Relaxed point defects in GeP (P63/mmc)

Each is one defect in a periodic cell, named by the atoms that it adds and removes. Nearby atoms may have rearranged, and its site needn't be the most stable one. Unless it was free, the lattice is the bulk crystal's, which may come from another functional.

P in place of one Ge atom (Ge27P29, charge -1), loosely relaxed in r2SCAN+rVV10:
56
Lattice="7.2291 6.2605 0 -1.8073 9.3908 0 0 0 15.6176" pbc="T T T"
P 0.087 3.997 1.549
P 3.584 10.388 1.546
P 0.062 10.458 1.489
P 3.689 4.192 1.567
P 1.84 7.243 1.556
P 5.518 7.341 1.584
P 5.491 13.474 1.554
P 0.06 2.015 2.569
Ge 1.829 5.156 2.631
Ge 5.514 5.191 2.615
Ge 0.026 8.345 2.591
Ge 3.632 8.315 2.612
Ge 5.452 11.344 2.612
Ge 1.823 11.493 2.604
Ge -0.025 2.18 5.116
Ge 1.794 5.246 5.117
Ge 5.448 5.255 5.097
Ge -0.007 8.398 5.095
Ge 3.624 8.368 5.086
Ge 1.798 11.502 5.083
Ge 5.437 11.524 5.112
P 3.638 4.195 6.134
P 1.822 7.345 6.15
P 3.622 10.456 6.136
P 0.009 4.24 6.239
P 5.425 7.326 6.17
P -0.003 10.482 6.157
P 5.444 13.603 6.189
P 1.776 11.469 9.449
P -0.03 2.076 9.456
P 1.78 5.214 9.456
P 5.394 5.212 9.454
P -0.035 8.334 9.465
P 3.586 8.342 9.458
P 5.387 11.473 9.467
Ge -0.015 4.16 10.515
Ge 3.599 4.162 10.512
Ge 1.793 7.294 10.523
Ge 5.402 7.291 10.518
Ge -0.014 10.42 10.518
Ge 3.588 10.425 10.523
Ge 5.397 13.553 10.535
Ge -0.025 4.185 12.985
Ge 3.587 4.189 12.985
Ge 1.788 7.314 13
Ge 5.388 7.314 12.986
Ge -0.014 10.447 12.989
Ge 3.584 10.447 12.998
Ge 5.398 13.578 13.01
P -0.038 2.095 14.032
P 1.764 5.227 14.048
P 5.378 5.232 14.051
P -0.03 8.367 14.059
P 3.577 8.362 14.056
P 1.77 11.502 14.051
P 5.387 11.483 14.054

One interstitial Ge atom (Ge65P64, charge +2), relaxed in r2SCAN+rVV10:
129
Lattice="14.4581 0 0 7.2291 12.5211 0 0 0 15.6176" pbc="T T T"
Ge 12.658 3.112 0.002
P 5.43 1.04 1.617
P 1.802 1.054 1.627
P 9.057 1.052 1.627
P 3.628 4.165 1.602
P 7.227 4.164 1.598
P 5.43 7.303 1.6
P 9.052 7.317 1.591
P 12.66 7.291 1.625
P 16.267 7.317 1.599
P 7.247 10.438 1.596
P 10.858 10.44 1.615
P 14.461 10.438 1.617
P 18.069 10.434 1.602
P 12.657 1.097 1.745
P 14.418 4.148 1.733
P 10.889 4.151 1.74
Ge 3.626 2.085 2.675
Ge 7.232 2.086 2.675
Ge 5.428 5.219 2.658
Ge 8.997 5.244 2.653
Ge 16.312 5.242 2.651
Ge 7.238 8.347 2.652
Ge 18.081 8.344 2.657
Ge 10.851 8.354 2.672
Ge 14.465 8.353 2.676
Ge 19.886 11.431 2.654
Ge 9.047 11.476 2.672
Ge 12.659 11.48 2.682
Ge 16.268 11.476 2.675
Ge 10.807 2.067 2.793
Ge 14.508 2.066 2.792
Ge 12.656 5.267 2.788
Ge 3.622 2.087 5.142
Ge 7.235 2.088 5.144
Ge 5.429 5.218 5.124
Ge 9.039 5.221 5.139
Ge 16.272 5.22 5.137
Ge 7.236 8.345 5.12
Ge 10.851 8.35 5.138
Ge 18.078 8.345 5.122
Ge 14.464 8.35 5.142
Ge 9.044 11.479 5.139
Ge 12.656 11.48 5.146
Ge 16.269 11.479 5.144
Ge 19.887 11.479 5.14
Ge 10.84 2.083 5.243
Ge 14.475 2.083 5.24
Ge 12.655 5.231 5.238
P 1.841 1.028 6.229
P 5.429 1.049 6.198
P 9.015 1.03 6.232
P 12.658 1.02 6.241
P 3.624 4.179 6.18
P 7.233 4.179 6.186
P 10.826 4.192 6.239
P 14.485 4.19 6.239
P 5.428 7.306 6.174
P 9.041 7.308 6.184
P 12.656 7.339 6.228
P 16.275 7.306 6.184
P 7.236 10.429 6.18
P 10.847 10.434 6.194
P 14.465 10.435 6.198
P 18.081 10.43 6.18
P 3.613 2.082 9.442
P 7.221 2.083 9.446
P 10.818 2.073 9.385
P 14.478 2.07 9.383
P 5.412 5.213 9.424
P 9.002 5.231 9.394
P 12.645 5.241 9.384
P 16.287 5.231 9.391
P 7.226 8.345 9.427
P 18.066 8.343 9.422
P 10.836 8.351 9.443
P 14.453 8.353 9.444
P 19.875 11.439 9.392
P 9.031 11.473 9.44
P 16.257 11.475 9.441
P 12.646 11.478 9.45
Ge 12.648 1.028 10.38
Ge 10.827 4.179 10.385
Ge 14.464 4.177 10.382
Ge 1.804 1.039 10.485
Ge 5.418 1.043 10.504
Ge 9.032 1.041 10.487
Ge 3.608 4.174 10.482
Ge 7.219 4.177 10.481
Ge 5.416 7.301 10.477
Ge 9.029 7.301 10.483
Ge 12.645 7.305 10.483
Ge 16.263 7.302 10.48
Ge 7.221 10.429 10.483
Ge 10.838 10.436 10.501
Ge 14.453 10.438 10.503
Ge 18.068 10.427 10.479
Ge 12.646 0.993 12.828
Ge 10.798 4.195 12.835
Ge 14.495 4.198 12.832
Ge 3.614 4.173 12.949
Ge 7.219 4.173 12.948
Ge 5.415 7.304 12.941
Ge 16.264 7.305 12.948
Ge 7.224 10.429 12.95
Ge 18.066 10.429 12.945
Ge 1.848 1.015 12.972
Ge 5.418 1.039 12.97
Ge 8.99 1.018 12.974
Ge 9.026 7.306 12.95
Ge 12.645 7.349 12.967
Ge 10.838 10.435 12.969
Ge 14.452 10.438 12.969
P 10.887 2.111 13.889
P 14.411 2.11 13.878
P 12.646 5.166 13.884
P 3.617 2.094 14.028
P 7.218 2.095 14.025
P 5.416 5.222 14.005
P 9.042 5.207 13.995
P 16.248 5.208 13.996
P 7.217 8.344 14.007
P 10.827 8.345 14.026
P 14.462 8.347 14.021
P 18.071 8.345 14.006
P 9.023 11.463 14.033
P 12.645 11.476 14.027
P 16.266 11.465 14.027
P 19.872 11.493 13.994

P in place of one Ge atom (Ge63P65, charge +1), relaxed in r2SCAN+rVV10:
128
Lattice="14.4581 0 0 7.2291 12.5211 0 0 0 15.6176" pbc="T T T"
P 5.411 1.063 1.607
P 9.068 1.059 1.605
P 3.629 4.2 1.605
P 7.235 4.194 1.604
P 10.846 4.197 1.607
P 5.432 7.325 1.605
P 9.043 7.321 1.602
P 12.672 7.312 1.605
P 16.262 7.312 1.605
P 7.24 10.446 1.606
P 10.85 10.472 1.604
P 14.472 10.457 1.597
P 18.091 10.475 1.601
P 1.714 1.125 1.695
P 12.758 1.122 1.692
P 14.467 4.073 1.692
Ge 3.618 2.135 2.688
Ge 7.239 2.108 2.655
Ge 10.852 2.132 2.691
P 14.463 2.107 2.728
Ge 5.435 5.242 2.668
Ge 9.035 5.24 2.667
Ge 12.637 5.228 2.685
Ge 16.291 5.226 2.686
Ge 7.238 8.358 2.668
Ge 10.845 8.366 2.656
Ge 14.466 8.373 2.665
Ge 18.082 8.369 2.657
Ge 9.027 11.483 2.686
Ge 12.665 11.498 2.664
Ge 16.274 11.496 2.667
Ge 19.91 11.486 2.686
Ge 3.642 2.119 5.149
Ge 7.238 2.109 5.125
Ge 5.434 5.238 5.135
Ge 9.038 5.241 5.134
Ge 16.294 5.249 5.147
Ge 12.639 5.252 5.148
Ge 7.238 8.358 5.135
Ge 10.849 8.366 5.125
Ge 14.469 8.372 5.129
Ge 18.085 8.364 5.126
Ge 9.045 11.472 5.147
Ge 12.664 11.495 5.128
Ge 16.272 11.497 5.13
Ge 19.89 11.474 5.147
Ge 10.831 2.124 5.151
Ge 14.465 2.108 5.166
P 1.825 1.058 6.165
P 5.442 1.057 6.191
P 9.036 1.06 6.194
P 12.651 1.059 6.166
P 3.633 4.2 6.208
P 7.239 4.192 6.189
P 10.842 4.206 6.207
P 14.468 4.206 6.165
P 5.43 7.324 6.191
P 9.049 7.325 6.191
P 12.662 7.339 6.192
P 16.276 7.336 6.193
P 7.239 10.44 6.205
P 10.865 10.448 6.192
P 18.074 10.448 6.191
P 14.469 10.456 6.191
P 3.615 2.086 9.425
P 7.227 2.086 9.425
P 10.838 2.087 9.426
P 14.456 2.087 9.422
P 5.42 5.217 9.43
P 9.033 5.218 9.429
P 12.647 5.22 9.426
P 16.264 5.22 9.426
P 7.227 8.347 9.428
P 10.843 8.349 9.426
P 18.07 8.349 9.425
P 14.457 8.35 9.424
P 9.036 11.476 9.427
P 12.65 11.478 9.425
P 16.262 11.478 9.424
P 19.876 11.476 9.426
Ge 1.807 1.044 10.474
Ge 5.423 1.043 10.48
Ge 9.033 1.042 10.48
Ge 12.649 1.044 10.474
Ge 3.613 4.173 10.48
Ge 7.228 4.171 10.481
Ge 10.843 4.174 10.48
Ge 14.457 4.175 10.474
Ge 5.419 7.306 10.481
Ge 9.037 7.306 10.481
Ge 12.652 7.308 10.479
Ge 16.264 7.307 10.48
Ge 7.228 10.435 10.48
Ge 10.846 10.435 10.48
Ge 14.458 10.436 10.481
Ge 18.069 10.435 10.48
Ge 1.806 1.042 12.937
Ge 5.42 1.042 12.947
Ge 9.038 1.043 12.947
Ge 12.651 1.043 12.937
Ge 3.611 4.173 12.95
Ge 7.227 4.173 12.948
Ge 10.845 4.172 12.949
Ge 14.458 4.175 12.937
Ge 5.42 7.305 12.947
Ge 9.036 7.305 12.947
Ge 12.652 7.305 12.946
Ge 16.263 7.304 12.947
Ge 7.228 10.438 12.949
Ge 10.844 10.437 12.947
Ge 14.458 10.436 12.947
Ge 18.072 10.436 12.947
P 3.607 2.083 13.999
P 7.227 2.085 14
P 10.846 2.083 14
P 14.456 2.088 13.987
P 5.418 5.217 14.001
P 9.035 5.217 13.999
P 12.653 5.217 13.999
P 16.258 5.217 14
P 10.843 8.349 13.999
P 14.456 8.349 14.001
P 18.069 8.349 14
P 7.226 8.35 14
P 9.035 11.483 14
P 12.649 11.478 14.002
P 16.263 11.479 14.002
P 19.877 11.484 14

Ge in place of one P atom (Ge65P63, charge -1), relaxed in r2SCAN+rVV10:
128
Lattice="14.4581 0 0 7.2291 12.5211 0 0 0 15.6176" pbc="T T T"
P 1.808 1.046 1.622
P 5.426 1.044 1.618
P 9.038 1.043 1.618
P 12.656 1.046 1.62
P 3.62 4.177 1.615
P 7.232 4.177 1.619
P 10.844 4.177 1.617
P 14.461 4.172 1.622
P 5.426 7.305 1.619
P 9.036 7.303 1.62
P 12.653 7.305 1.619
P 16.268 7.306 1.618
P 7.231 10.431 1.617
P 10.846 10.435 1.619
P 14.461 10.435 1.616
P 18.075 10.435 1.617
Ge 3.618 2.09 2.671
Ge 7.232 2.09 2.673
Ge 10.845 2.089 2.672
Ge 14.46 2.088 2.684
Ge 5.424 5.219 2.676
Ge 9.038 5.218 2.678
Ge 12.652 5.218 2.674
Ge 16.27 5.218 2.672
Ge 7.231 8.347 2.678
Ge 10.844 8.347 2.674
Ge 14.46 8.349 2.674
Ge 18.076 8.349 2.674
Ge 9.037 11.477 2.673
Ge 12.654 11.478 2.673
Ge 16.267 11.477 2.673
Ge 19.882 11.479 2.673
Ge 3.619 2.087 5.136
Ge 7.231 2.085 5.139
Ge 10.844 2.086 5.137
Ge 14.462 2.089 5.15
Ge 5.424 5.218 5.142
Ge 9.04 5.218 5.144
Ge 12.653 5.22 5.139
Ge 16.269 5.22 5.137
Ge 14.461 8.349 5.14
Ge 18.073 8.349 5.14
Ge 7.233 8.351 5.144
Ge 10.849 8.351 5.141
Ge 9.041 11.479 5.139
Ge 12.654 11.479 5.139
Ge 16.268 11.478 5.139
Ge 19.881 11.478 5.138
P 1.817 1.043 6.198
P 5.424 1.045 6.196
P 9.038 1.044 6.195
P 12.648 1.043 6.197
P 3.617 4.174 6.195
P 7.232 4.173 6.196
P 10.849 4.173 6.196
P 14.462 4.183 6.197
P 5.424 7.308 6.196
P 9.042 7.307 6.197
P 12.654 7.307 6.197
P 16.267 7.306 6.196
P 7.232 10.44 6.197
P 10.848 10.438 6.197
P 14.461 10.436 6.195
P 18.075 10.436 6.195
Ge 14.44 2.063 9.094
P 3.633 2.052 9.445
P 7.212 2.063 9.448
P 10.791 2.052 9.448
P 5.409 5.204 9.445
P 9.023 5.2 9.444
P 12.636 5.232 9.442
P 16.253 5.235 9.445
P 7.215 8.337 9.446
P 10.832 8.335 9.448
P 18.051 8.333 9.449
P 9.046 11.446 9.443
P 19.831 11.443 9.448
P 14.443 8.33 9.454
P 12.636 11.461 9.454
P 16.246 11.458 9.456
Ge 1.766 1.046 10.429
Ge 12.658 1.044 10.428
Ge 14.446 4.121 10.423
Ge 5.416 1.029 10.51
Ge 9.007 1.028 10.509
Ge 3.591 4.15 10.474
Ge 7.216 4.155 10.492
Ge 10.843 4.15 10.475
Ge 5.406 7.293 10.493
Ge 9.024 7.29 10.492
Ge 12.627 7.292 10.503
Ge 16.257 7.293 10.509
Ge 7.212 10.438 10.48
Ge 10.828 10.411 10.503
Ge 14.44 10.417 10.506
Ge 18.052 10.407 10.51
Ge 1.802 1.024 12.895
Ge 12.629 1.021 12.895
Ge 3.6 4.159 12.944
Ge 10.83 4.152 12.945
Ge 14.443 4.164 12.89
Ge 7.215 10.422 12.95
Ge 5.407 1.03 12.971
Ge 9.022 1.029 12.971
Ge 7.215 4.159 12.957
Ge 5.411 7.29 12.959
Ge 9.02 7.288 12.958
Ge 12.636 7.283 12.965
Ge 16.252 7.285 12.97
Ge 10.827 10.42 12.965
Ge 14.443 10.417 12.969
Ge 18.061 10.418 12.971
P 3.588 2.073 14.001
P 7.214 2.076 14.021
P 10.842 2.067 14.003
P 14.442 2.071 13.951
P 5.406 5.202 14.008
P 9.024 5.199 14.007
P 12.642 5.187 13.997
P 16.243 5.187 13.998
P 7.216 8.335 14.012
P 10.826 8.33 14.015
P 14.442 8.329 14.022
P 18.062 8.328 14.02
P 9.017 11.474 14.002
P 12.635 11.461 14.023
P 16.25 11.46 14.024
P 19.87 11.473 14.005
